Relaxed point defects in SbICd2 (I-42d)

Each is one defect in a periodic cell, named by the atoms that it adds and removes. Nearby atoms may have rearranged, and its site needn't be the most stable one. Unless it was free, the lattice is the bulk crystal's, which may come from another functional.

One interstitial H atom (Cd24HI12Sb12, charge +1), relaxed in r2SCAN+rVV10:
49
Lattice="3.2936 -9.8807 -6.84 3.2936 9.8807 -6.84 9.8807 -3.2936 6.84" pbc="T T T"
Sb 6.646 -3.337 -10.285
Sb 6.37 3.433 -10.08
Cd 4.973 -4.653 -8.591
Cd 8.275 -2.009 -8.563
Cd 4.953 1.674 -8.458
Sb 9.953 -3.298 -6.86
Sb 16.302 -3.273 -6.87
Sb 3.385 3.292 -6.898
I 6.696 -6.566 -6.829
Sb 3.392 -3.306 -6.836
I 6.655 -0.082 -6.798
Cd 5.009 -8.526 -5.484
Cd 15.133 -4.988 -5.092
Cd 8.625 -4.868 -5.075
Cd 11.238 -1.63 -5.145
Cd 8.591 1.659 -5.115
Cd 4.706 4.895 -5.139
Cd 4.638 -1.674 -5.047
H 4.434 -7.153 -4.103
I 6.601 -9.84 -3.409
Sb 9.945 -6.577 -3.423
I 6.586 -3.315 -3.379
I 13.184 -3.332 -3.425
Sb 3.282 0.027 -3.409
Sb 9.901 -0.015 -3.418
I 6.63 3.292 -3.407
Cd 11.488 -11.687 -1.778
Cd 11.591 1.322 -1.755
Cd 8.22 -7.802 -1.728
Cd 11.575 -5.284 -1.673
Cd 8.281 -1.367 -1.692
Cd 1.547 -1.26 -1.75
Cd 5.025 1.296 -1.749
Cd 8.303 5.192 -1.692
Cd 4.859 -5.108 -1.591
I 9.851 -9.821 -0.025
Sb 6.553 -6.531 -0.002
I 9.95 -3.299 0.002
I 3.242 -3.171 0.031
Sb 6.637 -0.012 0.007
I 9.95 3.26 0.001
Cd 11.795 -8.225 1.594
Cd 7.959 -4.887 1.671
Cd 5.289 -1.657 1.708
Cd 11.901 -1.62 1.663
Cd 7.965 1.658 1.691
I 9.902 -6.578 3.371
Sb 6.608 -3.3 3.429
I 9.919 0.012 3.397

One interstitial H atom (Cd24HI12Sb12, charge -1), relaxed in r2SCAN+rVV10:
49
Lattice="3.2936 -9.8807 -6.84 3.2936 9.8807 -6.84 9.8807 -3.2936 6.84" pbc="T T T"
Sb 6.671 -3.329 -10.41
Cd 4.981 -4.603 -8.706
Cd 8.194 -1.955 -8.6
Cd 4.927 1.838 -8.628
Sb 3.379 -3.322 -6.92
I 6.615 -6.568 -6.843
I 6.659 0.002 -6.799
I 13.121 -0.002 -6.845
Sb 3.333 3.093 -6.826
Sb 9.701 3.317 -6.77
I 6.443 6.537 -6.848
Sb 9.807 -3.119 -6.719
Cd 4.705 -1.693 -5.174
Cd 4.662 -8.213 -5.108
Cd 8.547 -4.903 -5.075
Cd 4.671 4.617 -5.007
Cd 11.179 -1.563 -4.91
Cd 8.625 1.607 -4.939
I 13.189 -3.338 -3.464
I 6.588 -9.869 -3.415
Sb 3.269 -6.576 -3.433
Sb 3.393 -0.049 -3.432
Sb 9.825 6.512 -3.355
Sb 9.77 -6.563 -3.282
I 6.631 -3.217 -3.319
I 6.658 3.261 -3.22
Sb 10.163 0.255 -3.133
Cd 11.507 -11.827 -1.75
Cd 11.616 -5.224 -1.768
Cd 4.866 -5.182 -1.716
Cd 1.613 -1.203 -1.742
Cd 8.116 -7.879 -1.574
Cd 8.397 -1.158 -1.597
Cd 4.944 1.308 -1.65
Cd 8.192 5.345 -1.505
Cd 11.835 1.728 -1.408
H 12.466 3.282 -0.655
Sb 13.145 -13.092 0.017
I 9.849 -3.341 0.014
Sb 6.49 -0.142 0.07
I 9.384 3.284 0.262
Cd 12.194 4.269 0.942
Cd 11.879 -8.287 1.578
Cd 7.889 -4.973 1.723
Cd 5.124 -1.849 1.702
Cd 11.819 -1.783 1.719
Cd 7.63 1.526 1.883
I 10.064 -6.453 3.101
I 9.863 -0.023 3.386

One interstitial H atom (Cd24HI12Sb12, atomic moments summing to 0.5 μB), relaxed in r2SCAN+rVV10:
49
Lattice="3.2936 -9.8807 -6.84 3.2936 9.8807 -6.84 9.8807 -3.2936 6.84" pbc="T T T"
Sb 6.553 -3.273 -10.218
I 9.817 -0.004 -10.242
Cd 4.832 2.044 -8.596
Cd 4.92 -4.655 -8.529
Cd 8.124 -1.909 -8.467
I 6.616 -6.556 -6.835
Sb 9.876 -3.163 -6.803
I 6.583 0.127 -6.827
I 6.603 6.506 -6.809
Sb 3.257 3.274 -6.748
Cd 8.772 -5.092 -5.224
Cd 4.754 -1.677 -5.201
Cd 8.686 1.688 -5.154
Cd 4.612 -8.205 -5.135
Cd 15.183 -4.861 -5.085
Cd 4.598 4.985 -5.104
Cd 11.237 -1.569 -5.044
Sb 10.057 -6.924 -3.648
I 6.647 -3.51 -3.553
I 6.632 3.405 -3.455
Sb 3.246 -6.561 -3.445
I 13.15 -3.273 -3.404
I 13.142 3.313 -3.426
Sb 3.461 -0.179 -3.316
Sb 9.838 0.034 -3.332
Cd 11.534 -5.398 -1.874
Cd 8.028 -1.436 -1.893
Cd 8.33 -7.988 -1.795
Cd 4.933 1.603 -1.836
Cd 8.199 5.518 -1.794
Cd 11.511 -11.899 -1.677
Cd 4.959 -5.344 -1.719
Cd 1.64 -1.456 -1.718
Cd 10.822 0.981 -0.958
Sb 6.387 -0.024 -0.166
Sb 6.732 -6.581 -0.066
I 9.935 -3.284 -0.12
I 9.921 -9.891 0.032
Sb 13.162 -6.561 -0.013
Sb 0.07 -0.009 -0.015
I 9.879 3.718 -0.048
H 9.484 0.478 0.422
Cd 8.316 1.406 1.483
Cd 8.068 -4.899 1.641
Cd 5.165 -1.594 1.712
Cd 11.788 -8.117 1.761
Cd 11.995 -1.807 1.807
Sb 6.644 -3.233 3.296
I 10.06 -0.179 3.613
